Relaxed structures: P21/m HfS3(001) on Fm-3m LiF(100)

4 cells of HfS3(001) on 9 of LiF(100), with [120] along [011]; the film is strained by +1.2% and −4.5% in the plane and +1.5% along its normal. The learned potential PET-MAD placed the film on the substrate, for up to three pairs of terminations. DFT then relaxed up to 6 Å on each side of the interface, with the rest of the substrate held and the rest of the film rigid, and the same atoms of each slab alone.

The strained slab of P21/m HfS3(001) alone (24 Hf and 72 S atoms), relaxed in r2SCAN+rVV10:
96
Lattice="-8.4139 0 0 -2.8046 -8.4139 0 0 0 38.4" pbc="T T F"
S -7.614 -8.291 7.177
S -3.553 -7.845 7.174
S -4.81 -6.187 7.178
S -9.162 -5.742 7.174
S -2.005 -4.084 7.177
S -6.357 -3.638 7.174
S -7.615 -1.98 7.178
S -3.552 -1.535 7.174
Hf -5.583 -8.069 8.754
Hf -2.778 -5.966 8.754
Hf -8.387 -3.862 8.754
Hf -5.583 -1.759 8.754
S -9.789 -8.069 9.664
S -6.985 -5.966 9.664
S -4.18 -3.862 9.664
S -1.375 -1.759 9.664
S -4.181 -7.018 10.634
S -9.79 -4.914 10.634
S -6.985 -2.811 10.634
S -4.181 -0.707 10.634
Hf -8.387 -7.019 11.542
Hf -5.582 -4.915 11.542
Hf -2.778 -2.812 11.542
Hf -8.387 -0.708 11.542
S -10.408 -7.225 13.116
S -6.373 -6.791 13.131
S -7.604 -5.122 13.116
S -3.568 -4.688 13.131
S -4.799 -3.018 13.116
S -9.178 -2.584 13.131
S -1.994 -0.915 13.116
S -6.373 -0.481 13.131
S -4.145 -7.161 16.22
S -8.529 -6.731 16.232
S -9.754 -5.058 16.22
S -5.724 -4.628 16.232
S -6.95 -2.954 16.22
S -2.919 -2.524 16.232
S -4.145 -0.851 16.22
S -8.529 -0.42 16.232
Hf -10.548 -6.941 17.808
Hf -7.743 -4.837 17.808
Hf -4.938 -2.733 17.808
Hf -2.134 -0.63 17.808
S -6.337 -6.94 18.713
S -3.533 -4.837 18.713
S -9.142 -2.733 18.713
S -6.337 -0.63 18.713
S -3.534 -7.994 19.687
S -9.144 -5.89 19.687
S -6.339 -3.787 19.687
S -3.534 -1.683 19.687
Hf -7.739 -7.992 20.593
Hf -4.934 -5.888 20.593
Hf -2.129 -3.785 20.593
Hf -7.739 -1.681 20.593
S -9.76 -8.198 22.166
S -5.724 -7.764 22.181
S -6.955 -6.095 22.166
S -2.92 -5.661 22.181
S -4.15 -3.991 22.166
S -8.529 -3.557 22.181
S -1.346 -1.888 22.166
S -5.724 -1.454 22.181
S -3.496 -8.134 25.27
S -7.88 -7.704 25.282
S -9.106 -6.03 25.27
S -5.075 -5.601 25.282
S -6.301 -3.927 25.27
S -2.271 -3.497 25.282
S -3.496 -1.824 25.27
S -7.88 -1.394 25.282
Hf -9.899 -7.914 26.858
Hf -7.094 -5.81 26.858
Hf -4.29 -3.707 26.858
Hf -1.485 -1.603 26.858
S -5.692 -7.916 27.758
S -2.887 -5.812 27.758
S -8.496 -3.709 27.758
S -5.692 -1.605 27.758
S -8.497 -6.864 28.726
S -5.692 -4.76 28.726
S -2.887 -2.657 28.726
S -8.497 -0.553 28.726
Hf -4.289 -6.862 29.631
Hf -9.899 -4.759 29.631
Hf -7.094 -2.655 29.631
Hf -4.289 -0.552 29.631
S -6.315 -7.076 31.205
S -2.27 -6.64 31.216
S -3.51 -4.972 31.205
S -7.879 -4.536 31.216
S -9.119 -2.869 31.205
S -5.074 -2.433 31.216
S -6.315 -0.765 31.205
S -2.27 -0.329 31.216
